Relaxed structures: amorphous Hf63Sc37 oxynitride with 50% N

A learned potential made each cell by melting and quenching, and DFT then relaxed it at 0 K.

A cell of the glass, with its volume free (Hf25N29O29Sc15), relaxed in r2SCAN+rVV10:
98
Lattice="10.9365 0 0 0 10.9365 0 0 0 10.9365" pbc="T T T"
N 9.465 5.104 0.018
O 7.743 10.758 0.141
N 8.053 2.549 0.229
Sc 2.186 7.501 0.175
Hf 4.309 4.646 0.53
N 6.427 4.942 0.621
O 4.127 6.854 0.73
N 4.624 2.659 0.849
Hf 4.191 0.645 0.938
Hf 1.005 1.176 0.95
Hf 9.959 6.826 0.984
Sc 6.754 8.948 0.985
O 8.57 8.233 1.186
Hf 6.556 2.803 1.636
Hf 9.694 3.235 1.574
O 5.026 9.806 1.631
N 0.89 6.852 1.67
Hf 9.42 10.395 1.671
O 2.7 4.395 1.761
O 2.442 8.917 1.814
N 2.703 1.189 2.396
N 10.168 1.298 2.436
Sc 4.191 8.11 2.441
Sc 6.836 5.556 2.54
O 5.769 1.221 2.557
O 6.291 7.51 2.617
N 7.677 9.99 2.625
O 10.891 4.261 2.789
O 8.793 6.264 2.775
Hf 3.664 3.046 3.009
Sc 1.572 5.399 3.021
N 8.121 3.396 3.14
N 10.177 9.045 3.062
N 5.475 4.111 3.172
Hf 1.104 8.293 3.278
Hf 8.327 8.234 3.454
O 2.945 7.024 3.718
Hf 6.331 10.674 3.804
Sc 9.648 4.943 4.19
Sc 2.935 0.37 4.27
Hf 9.305 1.686 4.429
O 4.48 9.867 4.364
O 2.622 4.262 4.481
O 0.228 6.578 4.537
O 1.701 9.716 4.609
Hf 6.275 2.792 4.738
N 4.282 2.014 4.792
N 7.412 1.01 4.974
N 7.133 8.945 5.131
Sc 3.458 6.089 5.457
N 9.823 3.335 5.639
O 8.579 6.007 5.597
O 1.666 1.405 5.714
N 9.979 0.358 5.851
Hf 2.948 2.927 6.204
O 4.994 7.378 6.239
Hf 5.018 9.344 6.215
Sc 0.867 10.509 6.241
N 6.792 3.647 6.448
Sc 7.177 7.178 6.358
Sc 10.504 7.035 6.52
Hf 8.322 10.262 6.541
N 4.023 4.664 6.776
O 2.044 6.616 6.849
Sc 0.015 2.217 7.145
Hf 8.62 4.31 7.061
N 8.755 8.218 7.232
N 3.325 9.954 7.213
O 0.481 8.761 7.319
O 6.342 10.348 7.346
N 4.096 2.089 7.786
N 1.407 3.64 7.823
Hf 5.333 3.729 7.911
O 9.996 5.773 7.975
Hf 2.413 8.331 7.968
O 0.929 0.427 8.215
Hf 2.676 5.231 8.38
N 7.15 5.6 8.526
N 9.316 3.061 8.601
N 8.842 10.774 8.591
Hf 3.213 0.561 8.695
O 3.707 7.215 8.95
Sc 8.58 7.217 9.001
Hf 10.687 9.698 9.197
Hf 6.812 10.287 9.345
Sc 0.035 4.339 9.494
N 4.377 4.71 9.493
Sc 5.478 6.665 9.675
O 1.728 8.99 9.708
N 6.734 8.329 9.812
O 4.915 0.076 9.87
O 1.478 5.791 9.916
Hf 9.323 1.439 9.973
Hf 7.828 4.362 10.149
O 10.138 7.929 10.097
O 2.555 0.812 10.625
N 0.035 2.648 10.915
N 10.635 10.811 10.921

A cell of the glass, with its volume free (Hf25N29O29Sc15), relaxed in r2SCAN+rVV10:
98
Lattice="10.786 0 0 0 10.786 0 0 0 10.786" pbc="T T T"
Hf 9.352 9.662 0.022
O 7.303 10.502 0.43
O 5.602 5.023 0.466
N 7.878 2.784 0.815
Hf 1.425 3.646 0.788
Sc 0.835 7.292 0.817
Sc 4.346 6.619 0.916
N 5.267 8.476 0.989
O 10.199 0.207 1.31
N 9.81 8.284 1.393
Hf 3.315 9.546 1.431
O 8.844 5.418 1.494
Hf 4.496 2.479 1.824
Hf 6.967 4.553 1.894
N 0.898 5.345 1.926
O 10.737 2.769 1.954
Hf 9.023 1.668 2.142
N 1.837 8.428 2.193
Sc 6.256 9.85 2.316
N 2.687 3.219 2.395
O 2.247 0.232 2.514
Hf 0.331 9.786 2.743
O 3.671 6.2 2.839
N 5.012 0.858 2.85
Sc 8.766 7.341 2.878
Hf 10.012 4.485 3.018
N 5.745 3.408 3.119
O 7.692 0.468 3.173
O 4.287 9.228 3.241
Sc 1.386 1.867 3.444
N 6.762 5.92 3.444
Hf 2.25 4.97 3.542
N 7.308 8.686 3.507
N 8.597 3.023 3.746
N 10.476 0.745 4.042
Sc 2.999 7.839 3.968
N 9.923 8.717 4.025
Hf 6.525 1.774 4.209
O 9.726 5.979 4.301
Hf 3.827 0.102 4.378
N 0.631 3.705 4.585
Sc 5.598 4.694 4.69
Sc 8.451 9.954 4.675
Hf 6.448 7.454 4.855
O 1.824 9.428 4.891
N 1.635 6.504 5.035
N 2.497 1.448 5.215
Hf 9.762 2.181 5.315
O 3.575 4.469 5.323
N 5.473 0.459 5.522
N 4.524 7.618 5.504
Hf 0.258 8.11 5.495
O 6.363 3.146 5.852
Hf 10.751 5.189 6.02
O 8.324 0.896 6.051
O 6.853 5.894 6.308
N 7.389 8.801 6.349
Hf 2.494 3.102 6.455
Sc 3.267 6.324 6.536
Hf 1.497 0.028 6.557
O 9.35 3.827 6.635
N 9.846 6.886 6.93
Sc 5.289 9.409 6.87
N 10.591 9.615 6.948
O 0.514 1.953 7.025
O 3.303 9.93 7.079
Sc 5.612 1.709 7.204
Sc 7.539 4.217 7.258
O 1.481 4.713 7.316
Hf 7.945 7.207 7.619
Hf 8.346 10.403 7.746
O 1.85 7.465 7.798
N 3.771 2.444 7.914
O 3.973 5.411 8.22
N 6.396 0.115 8.416
Hf 10.704 8.095 8.484
O 1.652 0.318 8.59
O 6.603 3.029 8.615
N 5.01 8.254 8.577
O 8.033 5.476 8.837
N 8.626 8.63 9.015
Hf 3.083 8.739 8.957
Hf 0.161 1.716 9.08
Sc 2.135 5.729 9.165
N 9.139 0.824 9.284
Sc 4.782 4.036 9.471
Hf 3.318 1.253 9.573
O 0.096 6.334 9.776
O 10.689 3.581 9.92
Hf 5.805 9.414 10.012
Hf 7.078 1.643 10.122
O 0.455 9.154 10.079
Sc 9.383 5.064 10.248
N 3.85 10.191 10.249
O 2.929 4.35 10.406
N 2.767 7.314 10.484
O 1.689 1.817 10.574
N 4.97 2.102 10.616

A cell of the glass, with its volume free (Hf27N31O30Sc15), relaxed in r2SCAN+rVV10:
103
Lattice="10.9069 0 0 0 10.9069 0 0 0 10.9069" pbc="T T T"
O 6.407 1.583 0.116
Sc 2.58 1.564 0.338
N 1.391 8.613 0.312
N 8.043 4.034 0.416
O 7.028 9.829 0.399
O 9.12 1.37 0.548
N 9.426 6.487 0.475
O 0.748 0.607 0.785
N 0.599 3.52 0.775
O 2.591 5.432 0.801
Sc 2.859 7.374 1.144
Sc 5.949 8.394 1.254
Hf 4.46 4.766 1.393
Sc 7.552 0.475 1.504
O 3.787 2.807 1.457
Hf 1.115 9.912 2.049
O 4.659 6.93 2.1
Hf 10.649 2.009 2.203
Hf 7.601 3.9 2.372
Sc 9.233 7.117 2.406
N 2.872 0.137 2.527
Hf 1.482 4.542 2.541
Sc 4.73 1.412 2.588
O 7.387 8.097 2.629
O 5.52 10.188 2.65
O 6.759 1.966 2.821
O 5.701 4.29 2.899
O 2.464 8.207 3.086
N 10.623 8.591 3.084
O 8.274 5.538 3.34
N 0.287 0.371 3.42
N 9.175 3.018 3.379
N 0.116 5.832 3.376
N 8.284 10.863 3.427
N 1.129 2.855 3.484
N 3.244 4.999 3.519
Hf 3.772 9.646 3.727
Hf 6.905 9.447 4.144
Sc 4.081 6.762 4.186
Hf 2.019 1.255 4.396
Hf 9.944 10.056 4.35
Hf 8.024 1.777 4.541
N 4.115 1.924 4.454
Hf 0.887 7.363 4.5
Hf 4.55 3.935 4.676
Hf 9.648 4.886 4.735
N 5.22 8.427 4.967
O 5.379 5.723 5.309
O 6.63 3.083 5.462
N 2.986 10.137 5.468
O 2.603 7.125 5.617
N 6.289 0.055 5.701
N 8.164 8.75 5.704
O 0.087 8.93 5.765
O 9.199 0.655 5.886
N 9.374 3.42 6.213
N 8.384 5.957 6.2
N 1.22 1.106 6.274
N 0.156 6.226 6.254
Hf 6.615 7.001 6.259
Sc 5.25 1.731 6.361
O 4.091 3.499 6.749
Hf 4.596 9.606 6.688
Sc 1.419 10.046 6.918
Hf 9.627 7.745 6.984
Hf 7.86 10.54 6.987
Sc 10.438 1.908 7.13
Hf 7.59 4.137 7.123
Hf 1.887 6.829 7.55
O 4.23 0.533 7.682
Sc 10.472 4.739 7.745
O 6.098 8.373 7.755
Sc 2.366 1.865 7.938
N 6.231 5.686 8.014
N 3.414 8.473 8.045
O 9.207 9.545 8.045
N 0.844 3.237 8.265
N 0.723 8.3 8.311
N 6.357 2.655 8.36
O 9.24 1.313 8.734
Hf 4.788 4.05 8.663
O 3.307 5.72 8.661
O 6.828 10.675 8.768
N 1.422 0.171 8.931
N 8.744 4.279 8.925
O 8.777 7.254 8.86
Hf 4.862 7.167 9.061
N 0.455 5.752 9.401
Sc 5.221 0.971 9.516
N 3.44 2.757 9.607
Hf 7.835 9.069 9.622
Hf 2.548 9.5 9.698
Sc 1.91 4.311 9.805
Hf 7.915 2.411 9.894
Sc 10.478 0.264 10.003
Hf 7.402 5.675 9.984
Hf 10.72 7.683 10.1
O 6.595 7.557 10.325
N 5.4 5.175 10.504
O 3.742 0.043 10.582
O 9.605 9.426 10.576
O 4.102 8.186 10.708
Hf 10.036 4.663 10.765

A cell of the glass, with its volume free (Hf25N29O29Sc15), relaxed in r2SCAN+rVV10:
98
Lattice="10.791 0 0 0 10.791 0 0 0 10.791" pbc="T T T"
N 1.743 10.298 0.035
Sc 0.369 4.058 0.2
N 7.004 9.401 0.175
Hf 9.059 1.959 0.301
Hf 7.889 4.95 0.313
N 3.746 8.204 0.329
N 9.363 10.685 0.442
Hf 2.475 1.503 0.492
Sc 5.815 7.852 0.641
Sc 5.7 0.552 0.686
N 1.161 5.981 1.121
O 3.832 5.136 1.236
N 8.92 6.672 1.249
N 4.711 2.367 1.665
O 1.689 3.131 1.67
N 9.1 3.455 1.733
O 6.539 5.185 1.772
Sc 2.715 9.507 1.876
Hf 8.166 9.789 1.92
Hf 0 7.224 2.335
O 4.703 10.091 2.252
O 6.99 0.619 2.351
O 2.614 0.692 2.366
Sc 2.213 4.857 2.551
O 6.588 8.15 2.554
Hf 5.215 4.036 2.945
N 0.998 8.9 2.893
Hf 7.724 6.551 3.055
O 9.234 0.235 3.203
Hf 4.673 1.003 3.497
O 3.829 7.36 3.562
N 9.161 8.088 3.625
Sc 1.686 1.845 3.705
Hf 9.656 3.635 3.694
O 0.876 6.297 3.939
O 0.824 3.686 4.041
Sc 5.13 8.945 3.956
N 3.596 4.531 4.199
O 6.289 5.412 4.185
Hf 7.62 1.002 4.343
N 5.976 2.665 4.328
Hf 10.451 9.845 4.303
N 8.809 5.282 4.439
Sc 2.163 8.024 4.634
O 3.262 9.694 4.668
N 6.099 10.553 4.829
N 3.326 1.683 4.855
N 0.662 0.695 5.035
Hf 4.6 6.251 5.135
N 8.743 2.586 5.205
Sc 9.834 6.91 5.313
Sc 1.676 4.911 5.402
O 5.942 7.784 5.485
Hf 7.268 4.098 5.572
O 8.825 10.59 5.726
O 0.459 8.571 5.798
Hf 4.346 2.993 6.101
N 2.853 6.638 6.099
Sc 2.47 0.169 6.178
Sc 7.284 9.181 6.195
Hf 10.096 1.315 6.623
O 5.342 4.892 6.563
O 8.804 7.824 6.702
O 0.34 5.95 6.809
O 2.63 4.003 6.977
N 6.012 2.246 7.226
O 0.045 3.179 7.172
O 3.395 1.681 7.434
N 7.897 4.633 7.489
O 3.694 9.872 7.613
N 0.989 0.597 7.837
Sc 10.664 7.99 7.819
Hf 2.379 5.964 7.926
O 6.604 9.996 7.934
Hf 4.991 0.545 8.143
Hf 9.879 4.794 8.156
Hf 1.701 2.595 8.343
N 9.049 1.214 8.453
Hf 6.131 5.528 8.51
Hf 7.5 2.713 8.562
N 1.879 7.609 9.024
O 9.638 9.237 9.023
O 9.846 6.589 9.062
O 1.134 4.635 9.153
O 4.027 5.641 9.186
Hf 7.928 10.489 9.399
Hf 3.029 9.391 9.528
Hf 0.128 0.089 9.684
N 6.378 4.082 9.814
O 3.063 2.91 9.882
N 9.223 3.807 9.882
N 4.225 0.373 10.029
N 6.955 6.706 9.954
N 7.114 1.451 10.24
Sc 8.695 7.698 10.215
N 0.535 2.019 10.33
Hf 2.777 6.5 10.744
Sc 4.605 3.716 10.764

A cell of the glass, with its volume free (Hf25N28O29Sc14), relaxed in r2SCAN+rVV10:
96
Lattice="10.687 0 0 0 10.687 0 0 0 10.687" pbc="T T T"
N 9.102 1.338 0.074
O 5.322 0.045 0.216
O 6.264 4.596 0.177
O 0.928 1.717 0.501
N 8.977 4.317 0.459
N 3.841 5.486 0.782
N 1.564 7.385 0.8
O 6.627 2.129 1.082
Sc 6.327 8.852 1.074
Sc 4.902 3.353 1.193
O 1.542 4.229 1.295
Sc 0.185 5.894 1.258
Hf 3.445 7.66 1.335
Hf 7.545 5.59 1.521
Hf 9.23 10.059 1.46
Hf 3.763 0.13 1.579
Hf 8.519 2.51 1.767
N 3.415 2.003 2.283
Sc 1.368 2.521 2.269
O 9.138 6.583 2.268
O 6.143 6.846 2.265
O 7.748 9.096 2.519
O 2.651 9.493 2.671
N 5.206 9.838 2.699
Sc 2.822 5.126 2.784
O 10.229 3.303 2.936
O 7.493 4.029 2.874
N 8.771 0.863 2.964
N 10.358 9.206 3.037
O 0.859 5.976 3.309
N 3.486 7.058 3.332
N 4.658 4.327 3.456
Sc 1.387 8.11 3.508
Sc 6.812 10.684 3.724
Hf 8.771 7.895 3.817
O 5.808 1.795 4.06
Hf 5.297 6.233 4.063
O 1.938 3.495 4.16
Hf 3.921 2.488 4.277
Sc 10.073 0.091 4.4
Sc 4.11 9.437 4.379
Hf 0.027 4.544 4.481
Hf 7.076 3.265 4.66
O 7.148 7.093 4.778
O 3.234 0.513 5.087
O 8.779 9.524 5.24
O 9.734 6.717 5.315
O 5.951 9.846 5.363
N 8.896 4.013 5.521
O 6.288 4.819 5.583
N 1.383 8.751 5.553
O 7.774 1.45 5.674
O 4.256 6.695 5.851
N 0.403 1.529 6.017
Sc 7.959 5.873 6.233
O 0.994 4.699 6.326
N 4.017 3.187 6.454
Sc 10.23 8.254 6.635
Hf 2.027 10.393 6.69
Hf 9.317 2.355 6.757
Hf 1.919 2.875 6.785
Hf 7.255 10.396 6.846
Sc 4.708 5.127 6.966
Sc 2.595 7.315 6.968
O 2.994 1.198 7.787
N 3.17 9.011 7.778
N 8.62 9.099 7.859
O 8.368 1.014 8.062
Hf 0.048 5.357 8.06
N 0.745 7.325 8.082
N 5.769 0.287 8.239
Hf 4.775 2.188 8.182
O 6.244 5.545 8.199
N 8.833 6.135 8.166
N 9.375 3.524 8.444
N 0.798 10.459 8.456
N 3.474 5.706 8.577
N 1.355 3.181 8.705
O 6.617 2.837 8.844
Hf 9.63 10.584 9.166
Hf 7.747 4.531 9.269
Hf 4.418 9.645 9.265
Hf 8.658 7.867 9.455
Sc 2.087 1.217 9.623
Hf 1.359 8.622 9.687
Hf 5.132 6.108 9.917
N 3.875 2.747 9.997
Hf 2.603 4.489 10.007
O 0.532 5.218 9.988
Hf 6.949 0.985 10.059
Hf 10.41 3.131 10.154
N 4.844 8.029 10.435
N 10.165 8.934 10.442
O 7.314 6.785 10.502
N 7.724 9.72 10.49
N 2.795 10.057 10.502
